Relaxed crystal structures

CuInSe2 (Pna21), relaxed in r2SCAN:
{"group": "Pna2_1", "cell": {"a": 7.105, "b": 8.193, "c": 6.757}, "sites": [["In", "4a", 0.0844, 0.1246, 0], ["Cu", "4a", 0.0846, 0.6253, 0.002], ["Se", "4a", 0.0927, 0.1399, 0.3883], ["Se", "4a", 0.0727, 0.6103, 0.3596]]}

CuInSe2 (P41212), relaxed in r2SCAN:
{"group": "P4_12_12", "cell": {"a": 7.082, "c": 8.249}, "sites": [["In", "4a", 0.1737, 0.1737, 0], ["Cu", "4a", 0.825, 0.825, 0], ["Se", "8b", 0.2998, 0.3283, 0.7351]]}

CuInSe2 (P3m1), relaxed in r2SCAN:
{"group": "P3m1", "cell": {"a": 3.956, "c": 6.587}, "sites": [["In", "1a", 0, 0, 0], ["Se", "1b", "1/3", "2/3", 0.2167], ["Cu", "1b", "1/3", "2/3", 0.5714], ["Se", "1c", "2/3", "1/3", 0.7274]]}
